Relaxed surfaces of Sr19O20 (P4/n)

Miller indices refer to the conventional cell with roughly a = 8.1 Å, c = 20.6 Å. A slab's termination, or an adsorbate's site, needn't be the most stable one. Unless it was free, the lattice is the bulk crystal's, which may come from another functional.

A (001) slab (80 O and 76 Sr atoms), relaxed in r2SCAN with the first 80 atoms held:
156
Lattice="8.1515 0 0 0 16.3029 0 0 0 36.0864" pbc="T T F"
Sr 6.114 2.038 13.922
Sr 6.114 10.189 13.922
O 0.407 1.213 14.033
O 3.669 2.863 14.033
O 6.939 4.482 14.033
O 5.289 7.745 14.033
O 0.407 9.364 14.033
O 3.669 11.014 14.033
O 6.939 12.634 14.033
O 5.289 15.896 14.033
Sr 2.867 0.427 14.051
Sr 1.209 3.649 14.051
Sr 4.503 5.285 14.051
O 2.038 6.114 14.149
Sr 7.725 6.943 14.051
Sr 2.867 8.578 14.051
Sr 1.209 11.8 14.051
Sr 4.503 13.436 14.051
O 2.038 14.265 14.149
Sr 7.725 15.094 14.051
O 6.114 2.038 16.301
O 6.114 10.189 16.301
O 2.905 0.436 16.581
Sr 0.45 1.153 16.641
Sr 3.626 2.923 16.641
O 1.17 3.639 16.581
Sr 6.999 4.525 16.641
O 4.512 5.246 16.581
O 7.715 6.981 16.581
Sr 5.228 7.702 16.641
O 2.905 8.588 16.581
Sr 0.45 9.304 16.641
Sr 3.626 11.075 16.641
O 1.17 11.791 16.581
Sr 6.999 12.677 16.641
O 4.512 13.398 16.581
O 7.715 15.132 16.581
Sr 5.228 15.853 16.641
Sr 2.038 6.114 16.701
Sr 2.038 14.265 16.701
O 6.114 2.038 17.79
O 6.114 10.189 17.79
O 0.955 0.772 19.214
Sr 3.339 0.887 19.226
Sr 0.737 3.189 19.226
O 3.121 3.304 19.214
Sr 4.963 4.812 19.226
O 7.38 5.031 19.214
O 4.848 7.196 19.214
Sr 7.264 7.415 19.226
O 0.955 8.923 19.214
Sr 3.339 9.039 19.226
Sr 0.737 11.34 19.226
O 3.121 11.455 19.214
Sr 4.963 12.964 19.226
O 7.38 13.182 19.214
O 4.848 15.348 19.214
Sr 7.264 15.566 19.226
Sr 1.19 0.41 21.803
O 3.653 1.181 21.79
Sr 6.114 2.038 21.8
O 0.423 2.895 21.79
Sr 2.886 3.666 21.803
O 5.256 4.498 21.79
Sr 7.742 5.266 21.803
Sr 4.485 6.962 21.803
O 6.971 7.729 21.79
Sr 1.19 8.561 21.803
O 3.653 9.332 21.79
Sr 6.114 10.189 21.8
O 0.423 11.047 21.79
Sr 2.886 11.818 21.803
O 5.256 12.65 21.79
Sr 7.742 13.417 21.803
Sr 4.485 15.113 21.803
O 6.971 15.88 21.79
O 2.038 6.114 22.019
O 2.038 14.265 22.019
O 6.114 2.038 24.158
O 6.114 10.189 24.158
O 2.038 14.265 7.794
Sr 2.857 0.405 8.839
Sr 1.219 11.822 8.839
Sr 4.482 13.447 8.837
Sr 7.745 15.083 8.837
Sr 6.117 2.036 8.892
O 3.662 2.828 8.946
Sr 1.22 3.67 8.899
Sr 4.48 5.295 8.9
Sr 7.747 6.932 8.9
Sr 2.856 8.557 8.899
O 0.414 9.399 8.946
Sr 6.11 10.191 8.892
O 6.916 12.648 8.942
O 5.311 15.882 8.942
O 0.416 1.211 8.951
O 6.928 4.485 8.956
O 2.038 6.114 8.983
O 5.299 7.742 8.956
O 3.66 11.016 8.951
O 2.038 14.265 9.273
O 2.856 0.396 11.426
Sr 0.424 1.203 11.432
O 6.114 2.037 11.402
Sr 3.653 2.847 11.439
O 1.221 3.671 11.416
Sr 6.936 4.493 11.444
O 4.479 5.293 11.416
O 7.748 6.934 11.416
Sr 5.292 7.734 11.444
O 2.854 8.557 11.416
Sr 0.423 9.38 11.439
O 6.113 10.19 11.402
Sr 3.652 11.024 11.432
O 1.219 11.831 11.426
Sr 6.935 12.657 11.427
O 4.474 13.451 11.427
O 7.754 15.079 11.427
Sr 5.292 15.873 11.427
Sr 2.038 6.114 11.478
Sr 2.038 14.265 11.605
O 1.182 0.402 24.421
Sr 3.671 1.243 24.428
Sr 0.386 2.885 24.38
O 2.903 3.647 24.416
Sr 5.318 4.471 24.413
O 7.731 5.262 24.392
O 4.496 6.965 24.392
Sr 6.909 7.756 24.413
O 1.173 8.581 24.416
Sr 3.69 9.342 24.38
Sr 0.405 10.984 24.428
O 2.893 11.825 24.421
Sr 5.258 12.634 24.381
O 7.721 13.39 24.436
Sr 2.038 14.265 24.373
O 4.506 15.141 24.436
Sr 6.969 15.897 24.381
Sr 2.038 6.114 24.464
O 0.702 3.026 26.838
O 3.373 9.201 26.838
O 3.305 0.998 26.913
O 5.216 4.766 26.873
O 7.011 7.461 26.873
O 0.771 11.229 26.913
O 4.973 13.065 26.899
O 7.254 15.465 26.899
Sr 0.949 0.715 26.978
Sr 3.034 3.649 26.977
Sr 7.702 5.146 26.992
O 2.038 6.114 26.956
Sr 4.525 7.081 26.992
Sr 1.042 8.578 26.977
Sr 3.127 11.512 26.978
Sr 7.379 13.075 26.968
Sr 4.848 15.455 26.968

A (100) slab (80 O and 76 Sr atoms), relaxed in r2SCAN with the first 65 atoms held:
156
Lattice="8.1515 0 0 0 20.6864 0 0 0 30.8779" pbc="T T F"
Sr 4.503 1.306 12.605
O 4.512 3.836 12.643
Sr 7.742 9.058 12.624
O 7.729 11.642 12.633
O 4.482 19.399 12.601
Sr 4.525 16.791 12.661
O 7.38 6.469 12.859
Sr 7.415 14.206 12.927
O 5.031 14.217 13.042
Sr 4.963 6.481 13.077
O 6.939 1.288 13.407
Sr 6.999 3.895 13.364
O 5.256 9.045 13.391
Sr 5.266 11.628 13.404
O 6.981 16.851 13.377
Sr 6.943 19.38 13.387
Sr 1.209 1.306 14.24
O 1.17 3.836 14.25
Sr 2.886 9.058 14.223
O 2.895 11.642 14.236
O 1.213 19.399 14.22
Sr 1.153 16.791 14.263
O 3.121 6.469 14.586
Sr 3.189 14.206 14.55
Sr 0.737 6.481 14.701
O 0.772 14.217 14.769
O 3.669 1.288 15.026
Sr 3.626 3.895 14.966
O 0.423 9.045 14.994
Sr 0.41 11.628 15.003
O 3.639 16.851 14.984
Sr 3.649 19.38 15.023
Sr 6.114 1.177 15.851
O 6.114 3.556 15.851
O 6.114 5.045 15.851
Sr 6.114 9.055 15.851
O 6.114 11.413 15.851
Sr 6.114 16.73 15.851
O 6.114 19.283 15.851
O 0.407 1.288 16.677
Sr 0.45 3.895 16.737
O 3.653 9.045 16.709
Sr 3.666 11.628 16.7
O 0.436 16.851 16.719
Sr 0.427 19.38 16.68
O 3.304 14.217 16.934
Sr 3.339 6.481 17.002
O 0.955 6.469 17.117
Sr 0.887 14.206 17.153
Sr 2.923 16.791 17.44
Sr 2.867 1.306 17.463
O 2.905 3.836 17.453
Sr 1.19 9.058 17.48
O 1.181 11.642 17.467
O 2.863 19.399 17.483
O 5.289 1.288 18.296
Sr 5.228 3.895 18.339
O 6.971 9.045 18.312
Sr 6.962 11.628 18.299
O 5.246 16.851 18.326
Sr 5.285 19.38 18.316
Sr 7.264 6.481 18.626
O 7.196 14.217 18.661
O 4.848 6.469 18.844
Sr 4.812 14.206 18.776
Sr 6.361 1.198 7.818
O 6.263 3.59 7.882
Sr 5.909 9.127 7.867
Sr 6.303 17.027 7.874
O 6.362 19.352 7.877
O 5.885 11.342 7.99
O 6.208 5.026 8.279
O 0.415 1.251 8.619
Sr 0.443 4.101 8.618
O 3.686 8.91 8.593
Sr 3.625 11.773 8.554
O 0.38 16.78 8.608
Sr 0.531 19.405 8.628
Sr 3.404 6.252 8.779
Sr 0.802 13.973 8.775
O 3.124 14.343 8.847
O 1.081 6.541 9.057
Sr 2.767 1.359 9.387
O 2.815 3.807 9.445
Sr 1.33 9.019 9.426
O 1.258 11.621 9.404
Sr 2.784 16.752 9.431
O 2.808 19.38 9.486
O 5.285 1.263 10.035
O 6.98 9.012 10.082
Sr 6.998 11.584 10.115
O 5.246 16.852 10.059
Sr 5.218 19.423 10.114
Sr 5.204 3.832 10.17
Sr 7.212 6.458 10.401
O 7.288 14.232 10.461
Sr 4.837 14.195 10.577
O 4.731 6.516 10.7
O 7.756 3.831 10.935
Sr 4.448 9.048 10.949
O 4.458 11.69 10.902
Sr 7.706 16.765 10.934
Sr 7.748 1.335 10.99
O 7.774 19.375 10.959
O 2.057 1.389 11.767
Sr 2.037 4.056 11.787
O 2.03 9.293 11.787
Sr 2.034 11.683 11.787
O 2.031 17.131 11.811
Sr 2.042 19.519 11.829
O 2.171 15.654 11.931
Sr 7.721 1.29 19.047
O 7.701 3.881 19.027
Sr 4.49 9.042 19.025
Sr 7.709 16.771 18.996
O 4.506 11.668 19.055
O 7.738 19.436 19.093
O 1.872 15.645 19.717
O 2.027 1.422 19.909
Sr 2.069 3.932 19.894
O 2.057 9.303 19.915
Sr 2.017 11.656 19.903
O 2.051 17.115 19.884
Sr 2.069 19.496 19.89
Sr 4.544 1.298 20.923
O 4.519 3.883 20.946
Sr 7.687 9.05 20.927
O 4.492 19.401 20.922
O 7.725 11.664 20.967
Sr 4.623 16.775 20.959
Sr 7.418 14.254 21.136
O 7.377 6.386 21.158
Sr 4.937 6.539 21.252
O 5.215 9.091 21.329
O 4.977 14.139 21.268
O 7.047 16.899 21.324
O 6.993 1.307 21.384
Sr 7.067 3.847 21.362
Sr 5.191 11.601 21.388
Sr 7.013 19.391 21.447
O 1.211 19.403 22.249
Sr 1.133 1.286 22.319
O 1.154 3.839 22.292
Sr 2.964 9.063 22.303
Sr 1.118 16.763 22.301
O 2.951 11.627 22.354
O 3.117 6.394 22.809
O 0.946 14.149 22.859
Sr 0.799 6.519 22.963
O 0.71 9.038 23.026
Sr 3.284 14.234 22.953
O 3.374 16.825 22.998
O 3.394 1.295 23.067
Sr 3.353 3.876 23.098
Sr 0.733 11.64 23.119
Sr 3.404 19.368 23.141

A (001) slab (40 O and 38 Sr atoms), relaxed in r2SCAN with the first 39 atoms held:
78
Lattice="8.1515 0 0 0 8.1515 0 0 0 34.6625" pbc="T T F"
Sr 6.114 6.114 13.922
O 6.939 0.407 14.033
O 5.289 3.669 14.033
O 0.407 5.289 14.033
O 3.669 6.939 14.033
Sr 4.503 1.209 14.051
O 2.038 2.038 14.149
Sr 7.725 2.867 14.051
Sr 2.867 4.503 14.051
Sr 1.209 7.725 14.051
O 6.114 6.114 16.301
Sr 6.999 0.45 16.641
O 4.512 1.17 16.581
O 7.715 2.905 16.581
Sr 5.228 3.626 16.641
O 2.905 4.512 16.581
Sr 0.45 5.228 16.641
Sr 3.626 6.999 16.641
O 1.17 7.715 16.581
Sr 2.038 2.038 16.701
O 6.114 6.114 17.79
Sr 4.963 0.737 19.226
O 7.38 0.955 19.214
O 4.848 3.121 19.214
Sr 7.264 3.339 19.226
O 0.955 4.848 19.214
Sr 3.339 4.963 19.226
Sr 0.737 7.264 19.226
O 3.121 7.38 19.214
O 5.256 0.423 21.79
Sr 7.742 1.19 21.803
Sr 4.485 2.886 21.803
O 6.971 3.653 21.79
Sr 1.19 4.485 21.803
O 3.653 5.256 21.79
Sr 6.114 6.114 21.8
O 0.423 6.971 21.79
Sr 2.886 7.742 21.803
O 2.038 2.038 22.019
O 2.038 2.038 7.794
Sr 4.482 1.218 8.837
Sr 7.745 2.858 8.837
Sr 2.858 4.482 8.837
Sr 1.218 7.745 8.837
O 6.916 0.421 8.941
O 5.311 3.655 8.941
O 0.421 5.311 8.941
Sr 6.114 6.114 8.888
O 3.655 6.916 8.941
O 2.038 2.038 9.273
Sr 6.935 0.427 11.427
O 4.473 1.22 11.422
O 7.754 2.856 11.422
Sr 5.292 3.649 11.427
O 2.856 4.473 11.422
Sr 0.427 5.292 11.427
O 6.114 6.114 11.396
Sr 3.649 6.935 11.427
O 1.22 7.754 11.422
Sr 2.038 2.038 11.604
O 6.114 6.114 24.139
Sr 5.263 0.405 24.375
O 7.729 1.177 24.414
Sr 2.038 2.038 24.373
O 4.498 2.898 24.414
Sr 6.964 3.671 24.375
O 1.177 4.498 24.414
Sr 3.671 5.263 24.375
Sr 0.405 6.964 24.375
O 2.898 7.729 24.414
O 5.004 0.785 26.879
O 7.223 3.291 26.879
O 3.291 5.004 26.879
O 0.785 7.223 26.879
Sr 7.392 0.901 26.955
Sr 4.835 3.175 26.955
Sr 0.901 4.835 26.955
Sr 3.175 7.392 26.955

A (100) slab (80 O and 76 Sr atoms), relaxed in r2SCAN with the first 71 atoms held:
156
Lattice="8.1515 0 0 0 20.6864 0 0 0 31.7029" pbc="T T F"
O 0.407 1.288 12.601
O 3.653 9.045 12.633
Sr 3.666 11.628 12.624
O 0.436 16.851 12.643
Sr 0.427 19.38 12.605
Sr 0.45 3.895 12.661
Sr 3.339 6.481 12.927
O 3.304 14.217 12.859
O 0.955 6.469 13.042
Sr 0.887 14.206 13.077
Sr 2.867 1.306 13.387
O 2.905 3.836 13.377
Sr 1.19 9.058 13.404
O 1.181 11.642 13.391
Sr 2.923 16.791 13.364
O 2.863 19.399 13.407
O 5.289 1.288 14.22
O 6.971 9.045 14.236
Sr 6.962 11.628 14.223
O 5.246 16.851 14.25
Sr 5.285 19.38 14.24
Sr 5.228 3.895 14.263
Sr 7.264 6.481 14.55
O 7.196 14.217 14.586
Sr 4.812 14.206 14.701
O 4.848 6.469 14.769
Sr 7.725 1.306 15.023
O 7.715 3.836 14.984
Sr 4.485 9.058 15.003
O 4.498 11.642 14.994
Sr 7.702 16.791 14.966
O 7.745 19.399 15.026
O 2.038 1.403 15.851
Sr 2.038 3.956 15.851
O 2.038 9.274 15.851
Sr 2.038 11.632 15.851
O 2.038 15.641 15.851
O 2.038 17.13 15.851
Sr 2.038 19.509 15.851
Sr 4.503 1.306 16.68
O 4.512 3.836 16.719
Sr 7.742 9.058 16.7
O 7.729 11.642 16.709
Sr 4.525 16.791 16.737
O 4.482 19.399 16.677
O 7.38 6.469 16.934
Sr 7.415 14.206 17.002
O 5.031 14.217 17.117
Sr 4.963 6.481 17.153
Sr 6.999 3.895 17.44
O 6.939 1.288 17.483
O 5.256 9.045 17.467
Sr 5.266 11.628 17.48
O 6.981 16.851 17.453
Sr 6.943 19.38 17.463
Sr 1.209 1.306 18.316
O 1.17 3.836 18.326
Sr 2.886 9.058 18.299
O 2.895 11.642 18.312
Sr 1.153 16.791 18.339
O 1.213 19.399 18.296
Sr 3.189 14.206 18.626
O 3.121 6.469 18.661
Sr 0.737 6.481 18.776
O 0.772 14.217 18.844
Sr 3.626 3.895 19.042
O 3.669 1.288 19.102
O 0.423 9.045 19.07
Sr 0.41 11.628 19.079
O 3.639 16.851 19.06
Sr 3.649 19.38 19.098
Sr 2.296 19.486 7.824
O 2.294 1.361 7.884
Sr 2.229 3.669 7.891
O 2.218 17.129 7.908
O 2.167 15.69 8.281
Sr 7.462 9.155 8.549
Sr 4.609 1.273 8.631
O 4.467 3.945 8.623
Sr 4.545 16.571 8.627
O 4.501 19.474 8.63
O 7.302 6.339 8.717
O 7.486 11.555 8.659
Sr 7.525 14.33 8.709
Sr 4.968 6.566 8.887
O 5.211 14.215 9.177
Sr 6.9 3.872 9.4
O 5.263 8.971 9.389
O 6.911 16.899 9.43
Sr 6.85 19.318 9.394
O 6.896 1.346 9.477
Sr 5.27 11.769 9.465
O 1.215 19.438 10.041
Sr 1.158 1.25 10.12
O 1.18 3.832 10.079
Sr 1.121 16.845 10.161
Sr 2.977 9.14 10.29
O 2.944 11.592 10.334
O 3.152 6.524 10.442
Sr 3.095 14.201 10.372
Sr 0.726 6.479 10.542
O 0.442 8.98 10.704
O 0.63 14.189 10.68
Sr 0.453 11.673 10.788
O 3.691 16.862 10.947
O 3.702 1.339 10.963
Sr 3.638 3.896 10.95
Sr 3.686 19.329 10.995
Sr 6.114 16.531 11.747
Sr 6.121 1.167 11.826
O 6.117 3.576 11.79
O 6.138 5.068 11.75
Sr 6.151 9.05 11.812
O 6.116 11.356 11.822
O 6.136 19.335 11.766
O 5.958 5.039 19.603
Sr 6.142 1.212 19.889
O 6.129 3.587 19.891
Sr 6.133 8.959 19.943
Sr 6.15 16.804 19.884
O 6.105 19.275 19.925
O 6.128 11.431 19.98
O 3.716 9.028 20.785
Sr 3.696 11.562 20.766
O 0.416 1.278 20.93
Sr 0.464 19.418 20.922
Sr 0.525 3.928 20.965
O 0.44 16.813 20.952
Sr 3.3 6.427 21.104
O 3.27 14.341 21.13
Sr 0.829 14.19 21.243
O 2.961 3.787 21.347
O 0.853 6.489 21.256
Sr 2.976 16.868 21.37
O 2.914 19.379 21.416
Sr 2.935 1.318 21.463
Sr 1.152 9.026 21.616
O 1.17 11.676 21.616
O 5.291 1.26 22.256
Sr 5.195 3.941 22.332
O 6.917 9.11 22.336
Sr 6.875 11.539 22.337
O 5.255 16.839 22.289
Sr 5.215 19.425 22.338
O 5.071 6.403 22.764
Sr 4.947 14.344 22.854
O 7.279 14.31 22.927
O 7.457 3.84 23.023
Sr 7.407 6.471 23.018
Sr 7.485 1.345 23.15
Sr 4.58 8.777 23.142
O 4.523 11.91 23.084
Sr 7.472 16.875 23.121
O 7.478 19.375 23.081
O 2.345 9.374 23.69
Sr 2.296 11.551 23.814

A (110) slab (80 O and 76 Sr atoms), relaxed in r2SCAN with the first 46 atoms held:
156
Lattice="11.5279 0 0 0 20.6864 0 0 0 26.9279" pbc="T T F"
O 3.011 6.469 12.243
O 8.775 14.217 12.243
O 2.312 1.288 12.319
Sr 8.093 1.306 12.307
O 8.127 3.836 12.328
Sr 2.385 3.895 12.331
Sr 8.752 6.481 12.316
O 9.182 9.045 12.33
Sr 3.434 9.058 12.333
O 3.418 11.642 12.33
Sr 9.198 11.628 12.333
Sr 2.988 14.206 12.316
Sr 8.149 16.791 12.331
O 2.363 16.851 12.328
Sr 2.329 19.38 12.307
O 8.076 19.399 12.319
Sr 0 1.177 13.464
O 5.764 1.403 13.464
O 0 3.556 13.464
Sr 5.764 3.956 13.464
O 0 5.045 13.464
Sr 0 9.055 13.464
O 5.764 9.274 13.464
O 0 11.413 13.464
Sr 5.764 11.632 13.464
O 5.764 15.641 13.464
Sr 0 16.73 13.464
O 5.764 17.13 13.464
O 0 19.283 13.464
Sr 5.764 19.509 13.464
Sr 3.435 1.306 14.621
O 9.216 1.288 14.609
O 3.401 3.836 14.6
Sr 9.143 3.895 14.597
Sr 2.776 6.481 14.612
O 2.346 9.045 14.598
Sr 8.094 9.058 14.595
Sr 2.33 11.628 14.595
O 8.11 11.642 14.598
Sr 8.539 14.206 14.612
Sr 3.379 16.791 14.597
O 9.165 16.851 14.6
O 3.452 19.399 14.609
Sr 9.199 19.38 14.621
O 8.516 6.469 14.685
O 2.753 14.217 14.685
Sr 5.592 1.187 7.844
Sr 11.356 19.499 7.844
O 11.354 1.327 7.918
O 5.682 3.558 7.889
Sr 11.332 3.682 7.915
Sr 5.568 17.004 7.915
O 11.446 17.128 7.889
O 5.591 19.359 7.918
O 5.717 4.994 8.278
O 11.481 15.693 8.278
Sr 3.474 4.023 8.837
Sr 8.357 6.648 8.773
Sr 2.695 9.053 8.817
Sr 8.459 11.634 8.817
Sr 2.593 14.038 8.773
Sr 9.238 16.664 8.837
O 9.284 3.725 8.944
O 2.734 6.532 8.885
O 8.377 9.086 8.913
O 2.613 11.6 8.913
O 8.498 14.154 8.885
O 3.52 16.961 8.944
Sr 9.211 1.247 9.005
O 3.533 1.313 8.955
Sr 3.447 19.439 9.005
O 9.297 19.373 8.955
O 6.882 1.247 9.943
O 1.118 19.439 9.943
Sr 1.22 1.307 9.986
O 1.107 3.83 9.969
Sr 6.964 3.87 10.026
Sr 1.2 16.816 10.026
O 6.871 16.857 9.969
Sr 6.984 19.379 9.986
Sr 10.364 9.049 10.182
O 4.579 9.078 10.188
Sr 4.601 11.637 10.182
O 10.343 11.609 10.188
O 10.247 6.518 10.328
O 4.483 14.168 10.328
Sr 4.668 6.496 10.394
Sr 10.432 14.19 10.394
Sr 1.163 6.482 10.611
Sr 6.927 14.204 10.611
O 7.049 6.564 10.676
O 1.285 14.122 10.676
O 1.227 9.021 10.897
O 6.991 11.665 10.897
Sr 6.904 9.103 10.963
Sr 1.14 11.583 10.963
Sr 4.622 1.342 11.196
O 10.371 1.288 11.205
O 4.623 3.843 11.159
Sr 10.398 3.922 11.156
Sr 4.634 16.764 11.156
O 10.387 16.843 11.159
Sr 10.386 19.344 11.196
O 4.607 19.398 11.205
O 10.339 9.028 15.797
Sr 4.588 9.093 15.785
Sr 10.352 11.594 15.785
O 4.575 11.658 15.797
O 1.25 1.278 15.978
Sr 6.957 1.316 15.992
Sr 1.15 3.874 16.041
O 7.008 3.868 16.049
O 1.244 16.819 16.049
Sr 6.914 16.812 16.041
Sr 1.193 19.37 15.992
O 7.014 19.409 15.978
Sr 10.363 6.446 16.311
Sr 4.599 14.24 16.311
O 4.463 6.358 16.44
Sr 6.9 6.461 16.428
Sr 1.136 14.225 16.428
O 10.227 14.329 16.44
O 1.224 6.458 16.487
O 6.988 14.229 16.487
Sr 4.608 3.831 16.721
O 10.351 3.812 16.691
O 4.587 16.874 16.691
Sr 10.372 16.855 16.721
O 4.576 1.271 16.789
Sr 10.4 1.271 16.79
Sr 4.636 19.416 16.79
O 10.34 19.415 16.789
O 6.842 9.022 16.931
O 1.078 11.665 16.931
Sr 1.141 9.063 16.975
Sr 6.905 11.624 16.975
O 8.367 1.289 17.99
O 2.637 3.807 18.004
O 8.639 6.38 18.029
O 3.415 8.998 18.038
O 9.179 11.688 18.038
O 2.875 14.306 18.029
O 8.401 16.88 18.004
O 2.603 19.397 17.99
Sr 2.603 1.268 18.08
Sr 8.511 3.863 18.103
Sr 9.155 8.946 18.114
Sr 3.391 11.741 18.114
Sr 2.748 16.824 18.103
Sr 8.367 19.418 18.08
Sr 2.789 6.34 18.15
Sr 8.553 14.346 18.15
O 11.293 9.402 18.91
O 5.529 11.284 18.91
Sr 5.513 9.095 19.018
Sr 11.277 11.592 19.018

A (110) slab (80 O and 76 Sr atoms), relaxed in r2SCAN with the first 62 atoms held:
156
Lattice="11.5279 0 0 0 20.6864 0 0 0 25.797" pbc="T T F"
O 3.011 6.469 11.112
O 8.775 14.217 11.112
O 2.312 1.288 11.188
Sr 8.093 1.306 11.176
O 8.127 3.836 11.197
Sr 2.385 3.895 11.2
Sr 8.752 6.481 11.185
O 9.182 9.045 11.199
Sr 3.434 9.058 11.202
O 3.418 11.642 11.199
Sr 9.198 11.628 11.202
Sr 2.988 14.206 11.185
Sr 8.149 16.791 11.2
O 2.363 16.851 11.197
Sr 2.329 19.38 11.176
O 8.076 19.399 11.188
Sr 0 1.177 12.333
O 5.764 1.403 12.333
O 0 3.556 12.333
Sr 5.764 3.956 12.333
O 0 5.045 12.333
Sr 0 9.055 12.333
O 5.764 9.274 12.333
O 0 11.413 12.333
Sr 5.764 11.632 12.333
O 5.764 15.641 12.333
Sr 0 16.73 12.333
O 5.764 17.13 12.333
O 0 19.283 12.333
Sr 5.764 19.509 12.333
Sr 3.435 1.306 13.49
O 9.216 1.288 13.478
O 3.401 3.836 13.469
Sr 9.143 3.895 13.466
Sr 2.776 6.481 13.481
O 2.346 9.045 13.467
Sr 8.094 9.058 13.464
Sr 2.33 11.628 13.464
O 8.11 11.642 13.467
Sr 8.539 14.206 13.481
Sr 3.379 16.791 13.466
O 9.165 16.851 13.469
O 3.452 19.399 13.478
Sr 9.199 19.38 13.49
O 8.516 6.469 13.554
O 2.753 14.217 13.554
O 1.145 1.288 14.645
O 6.909 19.399 14.645
Sr 6.921 1.306 14.662
O 6.9 3.836 14.696
Sr 1.133 3.895 14.718
O 10.394 9.045 14.679
Sr 4.633 9.058 14.663
O 4.63 11.642 14.679
Sr 10.397 11.628 14.663
Sr 6.897 16.791 14.718
O 1.136 16.851 14.696
Sr 1.157 19.38 14.662
O 4.543 6.469 15.086
Sr 10.38 6.481 15.109
Sr 4.616 14.206 15.109
O 10.307 14.217 15.086
Sr 8.714 6.477 7.616
Sr 2.818 9.056 7.638
Sr 8.581 11.631 7.638
Sr 2.95 14.209 7.616
Sr 8.952 1.281 7.727
Sr 3.071 3.862 7.692
O 2.942 6.423 7.728
O 8.529 9.078 7.735
O 2.765 11.608 7.735
O 8.706 14.264 7.728
Sr 8.835 16.825 7.692
Sr 3.188 19.406 7.727
O 3.19 1.298 7.815
O 8.929 3.815 7.798
O 3.165 16.872 7.798
O 8.954 19.388 7.815
Sr 1.145 1.274 8.997
O 6.969 1.281 9.003
O 1.205 19.405 9.003
Sr 6.909 19.412 8.997
O 1.21 3.821 9.079
Sr 6.955 3.856 9.058
O 4.643 9.069 9.065
Sr 10.439 9.07 9.084
Sr 4.675 11.616 9.084
O 10.407 11.617 9.065
Sr 1.191 16.831 9.058
O 6.974 16.865 9.079
O 7.103 6.414 9.348
O 10.341 6.533 9.299
O 4.577 14.154 9.299
O 1.339 14.272 9.348
Sr 1.237 6.463 9.41
Sr 4.665 6.489 9.367
Sr 7.001 14.223 9.41
Sr 10.429 14.198 9.367
O 1.328 9.04 9.636
O 7.092 11.647 9.636
Sr 10.407 3.909 9.735
Sr 6.992 9.064 9.682
Sr 1.228 11.623 9.682
Sr 4.643 16.777 9.735
Sr 4.594 1.32 9.81
O 10.3 1.284 9.832
O 4.555 3.881 9.761
O 10.319 16.805 9.761
O 4.536 19.403 9.832
Sr 10.358 19.367 9.81
O 1.283 6.433 15.433
Sr 6.897 6.463 15.377
Sr 1.133 14.223 15.377
O 7.047 14.253 15.433
Sr 10.309 1.302 15.832
Sr 4.617 3.841 15.751
O 10.419 3.807 15.844
O 6.894 9.018 15.828
O 1.13 11.669 15.828
Sr 10.381 16.846 15.751
O 4.655 16.879 15.844
Sr 4.545 19.384 15.832
O 4.649 1.246 15.885
Sr 1.18 9.041 15.884
Sr 6.944 11.645 15.884
O 10.413 19.44 15.885
Sr 2.325 1.272 16.845
Sr 8.089 19.415 16.845
O 7.995 1.283 16.887
O 2.258 3.776 16.918
O 8.813 6.458 16.873
O 3.496 8.89 16.931
O 9.26 11.796 16.931
O 3.049 14.228 16.873
O 8.022 16.911 16.918
O 2.231 19.403 16.887
Sr 8.063 4.025 16.984
Sr 3.101 6.414 16.954
Sr 9.227 8.944 16.994
Sr 3.463 11.742 16.994
Sr 8.865 14.272 16.954
Sr 2.299 16.661 16.984
O 5.783 5.002 17.547
O 0.019 15.684 17.547
O 11.35 9.433 17.823
O 5.586 11.254 17.823
O 0.172 1.343 17.91
Sr 0.168 3.703 17.914
Sr 5.6 9.065 17.928
Sr 11.364 11.621 17.928
Sr 5.932 16.983 17.914
O 5.936 19.344 17.91
Sr 5.937 1.181 17.993
O 5.845 3.568 17.95
O 0.081 17.118 17.95
Sr 0.173 19.505 17.993
